Relaxed structures from a DFT study of interstitial H in a stack of amorphous HfO2 between TaN(001) electrodes

They can include metastable forms and reference structures, such as a clean host or a free molecule. Learned potentials proposed many of the starting structures, and made any amorphous part.

A periodic cell (HHf57N65O114Ta65), relaxed in r2SCAN:
302
Lattice="11.2093 0 0 0 11.2093 0 0.0931 0.4669 27.5963" pbc="T T T"
Ta 7.121 1.697 0.038
Ta 8.621 4.062 0.006
N 10.973 4.56 0.015
Ta 8.209 8.544 0.016
Ta 0.952 9.353 0.043
N 3.154 9.776 0.04
Ta 2.937 0.645 0.113
Ta 6.349 5.655 0.068
N 8.409 6.303 0.06
Ta 10.5 6.953 0.054
N 5.804 8.03 0.138
Ta 9.731 10.904 0.059
N 0.648 0.292 0.178
N 9.287 1.974 0.202
Ta 0.295 2.394 0.223
Ta 1.963 4.856 0.158
Ta 3.521 7.745 0.16
Ta 5.32 10.237 0.214
N 7.563 10.647 0.189
Ta 4.877 1.335 1.978
Ta 1.607 7.279 1.991
N 7.928 8.366 2.043
Ta 2.261 2.932 2.139
Ta 6.719 3.697 2.142
N 8.868 4.241 2.11
Ta 3.962 5.428 2.099
N 2.562 0.762 2.211
N 4.466 3.394 2.22
N 6.234 5.84 2.224
N 10.665 6.728 2.206
Ta 10.116 8.895 2.193
N 9.62 11.186 2.239
N 7.051 1.4 2.296
N 0.107 2.321 2.313
Ta 8.454 6.332 2.281
N 1.176 9.317 2.335
Ta 3.363 9.802 2.261
N 5.572 10.14 2.286
Ta 0.522 0.105 2.38
Ta 9.073 2.111 2.363
Ta 10.967 4.544 2.425
N 1.843 5.129 2.379
N 3.754 7.64 2.363
Ta 7.65 10.457 2.357
Ta 5.89 7.98 2.469
H 4.329 0.123 3.284
Ta 3.084 0.781 4.299
Ta 7.975 8.428 4.301
Ta 0.194 2.551 4.404
Ta 4.667 3.062 4.432
N 6.725 3.845 4.363
Ta 8.963 4.122 4.377
N 4.16 5.269 4.355
Ta 10.519 6.619 4.378
N 1.538 7.221 4.351
Ta 5.428 10.141 4.43
N 0.846 0.441 4.474
N 9.299 1.867 4.52
N 2.407 2.881 4.463
Ta 6.176 5.992 4.466
Ta 3.79 7.5 4.548
N 10.131 8.755 4.548
Ta 9.88 10.95 4.461
Ta 7.04 1.601 4.57
Ta 2.04 5.117 4.556
N 8.37 6.267 4.602
Ta 1.004 9.445 4.577
N 3.217 9.721 4.558
N 7.586 10.625 4.61
N 11.116 4.626 4.706
N 5.859 8.126 4.779
N 5.062 1.008 5.016
N 8.006 8.414 6.371
Ta 0.729 0.15 6.615
N 2.816 0.788 6.565
N 0.161 2.346 6.601
Ta 6.814 3.561 6.613
N 8.843 4.272 6.601
N 1.896 4.846 6.639
Ta 4.037 5.533 6.639
N 10.649 6.709 6.641
Ta 9.114 2.066 6.678
N 4.547 3.339 6.664
N 6.278 5.793 6.657
Ta 1.653 7.01 6.655
N 3.721 7.776 6.712
N 0.996 9.129 6.669
N 9.701 11.051 6.65
N 7.102 1.315 6.771
Ta 3.125 9.892 6.798
N 5.37 10.164 6.768
Ta 2.346 2.794 6.871
Ta 10.945 4.531 6.964
Ta 8.423 6.412 6.981
Ta 5.956 8.031 6.961
Ta 10.013 8.832 6.981
Ta 7.591 10.398 7.041
Ta 4.963 1.1 7.06
N 0.709 0.319 8.816
N 9.291 1.946 8.81
Ta 0.252 2.522 8.812
N 6.775 3.778 8.809
Ta 1.995 5.114 8.795
N 4.134 5.402 8.838
N 1.601 7.203 8.787
Ta 1.008 9.324 8.799
Ta 9.828 10.995 8.838
Ta 2.92 0.726 8.88
Ta 7.023 1.686 8.931
Ta 4.665 3.152 8.883
Ta 9.031 4.111 8.918
Ta 6.224 5.949 8.876
Ta 10.552 6.761 8.915
Ta 3.891 7.607 8.872
N 3.204 9.719 9.026
Ta 5.433 10.014 9.001
N 2.469 2.901 9.145
N 11.141 4.69 9.239
Ta 8.03 8.447 9.245
N 7.602 10.685 9.204
N 8.42 6.247 9.276
N 10.14 8.861 9.303
N 5.014 0.964 9.35
N 5.965 7.988 9.639
O 1.11 9.237 10.83
O 2 5.126 10.909
O 2.988 0.717 11.039
O 7.019 1.502 10.951
O 0.329 2.517 10.979
O 9.166 4.109 10.966
O 6.334 5.713 11.01
O 3.64 7.646 10.972
O 9.861 11.215 10.988
O 4.631 3.127 11.079
O 10.466 6.792 11.078
O 4.996 9.997 11.115
Hf 7.907 10.85 11.324
Hf 2.438 2.955 11.394
Hf 8.347 5.902 11.517
Hf 2.957 9.742 11.521
Hf 5.101 0.996 11.64
Hf 11.147 4.645 11.643
Hf 10.471 8.933 11.581
Hf 5.695 7.693 11.747
Hf 2.785 6.351 12.448
Hf 10.887 1.288 12.542
Hf 5.382 4.233 12.767
O 4.729 6.17 12.813
O 7.487 7.33 12.825
O 0.097 10.505 12.818
O 6.462 11.152 12.761
O 3.207 4.245 13.032
O 2.435 8.288 12.979
O 1.797 1.845 13.091
O 7.358 4.298 13.081
O 9.658 5.434 13.11
O 8.97 1.639 13.219
O 0.988 5.698 13.293
O 8.702 9.999 13.27
O 3.314 10.645 13.318
O 5.042 2.189 13.412
O 10.827 3.299 13.452
O 10.595 8.136 13.521
O 5.3 8.573 13.667
Hf 1.571 3.742 14.112
Hf 8.92 3.661 14.156
Hf 7.633 0.45 14.301
Hf 7.28 8.412 14.509
Hf 10.804 6.446 14.614
Hf 3.502 8.82 14.624
Hf 10.51 9.929 14.61
Hf 2.351 0.612 14.735
O 0.168 0.892 14.664
O 5.348 4.328 14.986
O 3.03 6.895 15.071
O 1.63 9.862 15.159
O 7.1 2.11 15.258
O 2.862 2.67 15.349
O 6.604 10.157 15.342
O 4.231 0.401 15.537
Hf 4.916 2.375 15.501
O 9.38 5.284 15.577
O 9.029 8.71 15.706
O 9.088 11.336 15.656
O 0.789 4.949 15.752
O 6.718 7.056 15.772
O 9.47 2.769 16.066
O 0.557 7.546 16.064
Hf 6.008 5.445 16.519
Hf 10.879 1.259 16.566
Hf 2.176 6.152 16.742
O 3.616 9.283 16.723
O 10.922 10.33 16.657
O 1.717 0.91 16.935
Hf 5.447 10.604 17
Hf 1.268 9.172 17.136
O 5.737 1.456 17.21
O 4.147 5.681 17.192
Hf 7.807 1.852 17.332
O 7.119 3.898 17.257
Hf 10.167 4.497 17.303
O 0.385 3.019 17.469
Hf 9.04 9.803 17.467
O 7.379 10.951 17.737
O 9.588 0.724 18.081
O 4.142 3.119 18.076
O 2.235 7.588 18.105
Hf 2.122 2.438 18.272
O 5.649 8.899 18.271
O 8.835 5.601 18.451
O 0.066 5.912 18.472
O 10.773 8.717 18.511
O 2.262 4.702 18.596
O 9.254 3.149 18.662
O 6.204 5.793 18.724
O 8.213 8.316 18.657
O 4.351 11.082 18.715
Hf 3.712 8.951 18.89
O 1.897 9.99 18.97
Hf 4.258 5.039 19.21
Hf 4.998 1.643 19.319
O 6.955 2.284 19.255
Hf 7.532 4.287 19.347
Hf 9.733 7.171 19.394
O 4.237 7.137 19.613
O 0.821 1.628 19.656
Hf 6.447 7.714 19.716
Hf 10.007 1.589 19.917
Hf 1.302 5.692 20.141
O 3.15 2.176 20.192
O 10.419 10.814 20.358
O 5.493 3.954 20.591
Hf 0.807 9.655 20.562
O 8.387 0.747 20.781
O 8.018 6.683 20.773
O 1.692 7.664 20.903
O 0.808 3.969 21.025
O 3.232 5.362 21.035
O 10.635 6.023 21.025
O 4.211 9.244 20.982
O 7.066 9.281 21.016
O 5.58 0.878 21.125
O 8.414 3.56 21.09
O 10.245 8.543 21.108
O 5.624 6.843 21.527
Hf 1.625 2.051 21.579
Hf 8.871 10.178 21.651
O 10.673 2.081 21.842
O 1.7 11.002 21.805
Hf 7.204 1.878 21.927
Hf 3.592 7.424 21.864
Hf 10.119 4.214 22.013
Hf 5.59 10.277 22.145
Hf 4.654 4.31 22.468
Hf 7.25 6.914 22.691
Hf 10.456 7.326 22.759
O 2.978 3.169 22.926
O 7.227 11.251 22.916
O 9.156 5.781 23.136
O 8.701 8.466 23.166
O 9.886 11.074 23.174
O 5.817 2.633 23.326
O 6.504 5.072 23.325
O 2.667 8.711 23.318
O 3.928 6.002 23.412
O 5.893 8.56 23.432
O 8.668 2.662 23.453
O 4.281 11.214 23.468
O 11.145 3.799 23.65
O 0.799 6.397 23.632
O 1.269 1.404 23.688
Hf 2.362 10.739 23.805
O 11.193 8.892 23.86
Hf 10.415 1.713 24.048
Hf 7.398 3.796 24.705
Hf 9.553 9.782 24.799
Hf 2.288 2.97 24.916
Hf 5.207 1.282 25.027
Hf 1.489 7.928 25.008
O 4.321 3.667 25.295
Hf 11.079 5.075 25.261
O 3.106 1.192 25.46
O 7.086 1.926 25.524
Hf 4.184 5.787 25.451
Hf 5.816 8.618 25.451
O 1.6 9.937 25.513
O 9.819 0.511 25.594
O 9.123 4.486 25.563
O 2.029 5.123 25.552
O 6.11 6.567 25.554
O 10.744 7.024 25.638
O 3.705 7.855 25.604
O 7.817 9.027 25.605
O 0.362 2.856 25.743
O 5.48 10.597 25.7
N 6.719 4.175 26.692
N 10.32 9.404 26.708
N 5.124 1.578 27.241
N 1.579 7.558 27.297
N 2.565 3.237 27.439
Ta 4.78 3.723 27.592
N 4.203 5.934 27.566

A periodic cell (Hf57N65O114Ta65), relaxed in r2SCAN:
301
Lattice="11.2093 0 0 0 11.2093 0 0.0931 0.4669 27.5963" pbc="T T T"
Ta 7.113 1.654 0.003
Ta 4.697 3.237 0.014
N 10.981 4.52 0.024
Ta 10.514 6.921 0.047
Ta 8.228 8.512 0.027
Ta 0.99 9.324 0.033
N 3.195 9.751 0.045
Ta 2.921 0.63 0.134
Ta 6.357 5.632 0.052
N 8.421 6.269 0.057
N 5.829 7.995 0.135
N 7.596 10.636 0.135
Ta 9.749 10.884 0.076
N 0.675 0.255 0.18
N 9.308 1.941 0.197
Ta 0.335 2.371 0.23
Ta 1.996 4.823 0.154
Ta 3.504 7.698 0.171
Ta 5.423 10.24 0.227
Ta 4.985 1.129 1.972
Ta 1.586 7.236 2.01
Ta 2.334 2.86 2.148
Ta 6.701 3.659 2.102
N 8.82 4.194 2.106
Ta 3.987 5.27 2.055
N 8.017 8.376 2.068
N 6.207 5.814 2.188
N 10.634 6.686 2.2
Ta 10.174 8.888 2.151
Ta 3.361 9.747 2.243
N 2.779 0.682 2.344
N 7.153 1.477 2.328
Ta 9.245 2.093 2.333
N 0.227 2.283 2.349
N 4.522 3.221 2.297
Ta 8.42 6.282 2.277
N 3.743 7.514 2.346
N 1.19 9.273 2.337
Ta 7.478 10.466 2.304
N 9.591 11.081 2.269
Ta 0.552 0.083 2.388
Ta 10.934 4.488 2.402
N 1.83 5.051 2.38
Ta 5.888 7.978 2.403
N 5.401 10.172 2.46
N 5.031 1.175 4.054
N 4.198 5.275 4.316
Ta 7.909 8.423 4.271
Ta 0.131 2.548 4.44
N 6.717 3.74 4.364
Ta 8.937 4.1 4.371
Ta 6.218 5.988 4.404
Ta 10.47 6.599 4.357
N 1.492 7.204 4.373
N 0.818 0.443 4.485
N 9.236 1.849 4.518
N 2.382 2.874 4.49
Ta 3.768 7.459 4.527
N 10.096 8.761 4.474
N 3.199 9.704 4.511
Ta 9.89 10.952 4.474
Ta 3.016 0.733 4.599
Ta 7.056 1.516 4.646
Ta 2.084 5.125 4.555
N 8.361 6.254 4.592
Ta 0.998 9.437 4.569
Ta 5.348 10.328 4.646
N 7.568 10.593 4.598
Ta 4.64 3.158 4.661
N 11.108 4.627 4.696
N 5.78 8.161 4.701
N 8 8.363 6.342
Ta 0.686 0.123 6.613
Ta 4.971 1.133 6.602
N 0.113 2.32 6.605
N 8.778 4.251 6.577
N 1.824 4.895 6.621
Ta 3.996 5.546 6.618
N 6.242 5.77 6.627
N 10.605 6.699 6.633
N 0.94 9.108 6.647
N 2.766 0.85 6.702
Ta 9.105 2.081 6.672
Ta 6.708 3.591 6.714
Ta 1.601 7.027 6.679
N 3.669 7.778 6.699
N 9.687 11.032 6.652
N 7.146 1.253 6.796
N 4.423 3.368 6.773
Ta 3.066 9.868 6.771
N 5.354 10.181 6.784
Ta 2.213 2.875 6.948
Ta 5.933 8.004 6.862
Ta 10.892 4.524 6.965
Ta 8.382 6.372 6.998
Ta 9.985 8.804 6.992
Ta 7.595 10.345 7.04
Ta 2.752 0.725 8.841
N 4.903 1.052 8.782
N 9.248 1.944 8.832
Ta 0.228 2.526 8.829
Ta 1.95 5.135 8.797
N 4.118 5.441 8.848
N 1.591 7.22 8.815
Ta 1.002 9.272 8.794
Ta 9.772 11.018 8.848
N 0.645 0.303 8.863
Ta 6.999 1.722 8.865
Ta 4.718 3.261 8.851
N 6.796 3.839 8.925
Ta 8.974 4.108 8.938
Ta 6.247 5.963 8.879
Ta 10.527 6.803 8.921
Ta 3.914 7.622 8.858
Ta 5.428 9.982 8.927
N 3.183 9.751 9.003
N 2.479 2.932 9.146
Ta 7.983 8.453 9.248
N 7.544 10.696 9.174
N 11.097 4.708 9.251
N 8.424 6.274 9.296
N 10.104 8.91 9.312
N 5.937 7.986 9.687
O 1.104 9.286 10.835
O 3.024 0.76 10.945
O 6.762 1.411 10.869
O 1.994 5.172 10.912
O 0.309 2.536 10.98
O 9.146 4.114 10.985
O 6.344 5.729 11.031
O 3.657 7.7 10.976
O 5.036 10.149 11.032
O 9.727 11.228 11.005
O 4.62 3.093 11.09
O 10.454 6.83 11.081
Hf 7.767 10.818 11.31
Hf 2.421 3.011 11.361
Hf 8.356 5.923 11.517
Hf 2.991 9.748 11.459
Hf 11.136 4.679 11.638
Hf 10.447 8.979 11.563
Hf 4.984 1.018 11.841
Hf 5.731 7.657 11.76
Hf 10.844 1.325 12.536
Hf 2.78 6.394 12.457
Hf 5.358 4.224 12.825
O 4.718 6.172 12.82
O 7.512 7.32 12.85
O 0.054 10.549 12.79
O 6.43 11.185 12.837
O 3.188 4.278 13.03
O 2.464 8.357 12.967
O 1.808 1.876 13.054
O 7.336 4.294 13.119
O 9.657 5.458 13.119
O 8.938 1.69 13.242
O 3.41 10.752 13.232
O 0.982 5.737 13.296
O 8.663 10.002 13.281
O 10.823 3.322 13.446
O 4.984 2.221 13.506
O 10.604 8.167 13.502
O 5.322 8.602 13.637
Hf 1.558 3.767 14.102
Hf 8.923 3.701 14.165
Hf 7.628 0.487 14.332
Hf 7.301 8.441 14.504
O 0.184 0.924 14.637
Hf 10.799 6.488 14.62
Hf 3.538 8.852 14.608
Hf 10.5 9.95 14.585
Hf 2.384 0.66 14.702
O 5.338 4.343 15.023
O 3.057 6.936 15.047
O 1.693 9.917 15.112
O 7.046 2.092 15.333
O 2.821 2.699 15.367
O 6.604 10.162 15.361
O 4.236 0.451 15.58
O 9.382 5.312 15.592
O 9.107 11.337 15.645
Hf 4.881 2.428 15.688
O 0.79 4.981 15.747
O 9.056 8.701 15.695
O 6.725 7.084 15.769
O 0.597 7.59 16.034
O 9.457 2.782 16.065
Hf 10.885 1.266 16.54
Hf 6.029 5.477 16.533
O 10.947 10.331 16.618
Hf 2.191 6.182 16.721
O 3.63 9.302 16.715
O 1.712 0.9 16.923
Hf 5.472 10.594 17.023
Hf 1.318 9.221 17.103
O 4.159 5.708 17.186
O 5.768 1.42 17.294
O 7.091 3.889 17.283
Hf 10.168 4.504 17.306
Hf 7.822 1.847 17.373
O 0.38 3.023 17.455
Hf 9.076 9.79 17.466
O 7.415 10.934 17.751
O 4.136 3.072 17.924
O 9.619 0.717 18.069
O 2.247 7.614 18.081
Hf 2.124 2.444 18.234
O 5.653 8.894 18.274
O 8.843 5.598 18.456
O 0.076 5.92 18.462
O 10.779 8.726 18.493
O 2.281 4.708 18.579
O 9.249 3.141 18.666
O 6.213 5.811 18.722
O 8.225 8.312 18.651
O 4.351 11.071 18.737
Hf 3.718 8.956 18.901
O 1.905 9.998 18.963
Hf 4.258 5.072 19.205
Hf 4.992 1.642 19.325
O 6.958 2.288 19.304
Hf 7.531 4.298 19.362
Hf 9.747 7.179 19.393
O 0.849 1.612 19.64
O 4.238 7.128 19.608
Hf 6.462 7.722 19.726
Hf 10.04 1.576 19.908
O 3.164 2.246 20.141
Hf 1.304 5.684 20.137
O 10.436 10.805 20.355
O 5.482 3.968 20.562
Hf 0.823 9.651 20.56
O 8.412 0.744 20.768
O 8.024 6.683 20.773
O 1.703 7.661 20.883
O 0.81 3.96 21.009
O 3.227 5.364 21.025
O 10.641 6.016 21.022
O 4.226 9.232 20.978
O 7.076 9.281 21.012
O 5.573 0.865 21.118
O 8.409 3.582 21.1
O 10.258 8.536 21.104
O 5.629 6.847 21.524
Hf 1.634 2.045 21.563
Hf 8.881 10.176 21.652
O 10.688 2.075 21.828
O 1.722 11.003 21.79
Hf 7.21 1.873 21.893
Hf 3.592 7.418 21.867
Hf 10.124 4.207 22.017
Hf 5.6 10.264 22.158
Hf 4.661 4.298 22.46
Hf 7.25 6.912 22.7
Hf 10.458 7.316 22.76
O 2.985 3.149 22.899
O 7.243 11.244 22.89
O 9.158 5.772 23.135
O 8.707 8.462 23.161
O 9.901 11.063 23.172
O 5.83 2.631 23.296
O 6.505 5.066 23.315
O 2.666 8.701 23.308
O 8.68 2.647 23.435
O 3.928 5.989 23.395
O 5.904 8.554 23.44
O 4.277 11.199 23.459
O 0.807 6.384 23.619
O 1.268 1.396 23.666
O 11.156 3.784 23.651
Hf 2.362 10.74 23.814
O 11.2 8.876 23.863
Hf 10.42 1.697 24.048
Hf 7.4 3.777 24.686
Hf 9.561 9.771 24.808
Hf 2.302 2.951 24.9
Hf 5.203 1.262 25.026
Hf 1.5 7.902 24.996
O 4.323 3.658 25.26
Hf 11.09 5.045 25.27
O 3.075 1.159 25.442
Hf 4.2 5.773 25.435
O 7.089 1.905 25.5
O 2.04 5.114 25.549
O 6.121 6.554 25.54
Hf 5.825 8.617 25.474
O 1.612 9.91 25.515
O 9.843 0.495 25.595
O 9.133 4.45 25.553
O 10.752 6.994 25.634
O 3.706 7.841 25.6
O 7.833 8.997 25.61
O 0.389 2.837 25.748
O 5.511 10.596 25.683
N 6.719 4.153 26.671
N 10.34 9.382 26.707
N 5.064 1.575 27.172
N 1.581 7.523 27.297
N 2.602 3.216 27.43
N 4.223 5.929 27.533
Ta 8.713 4.484 27.592
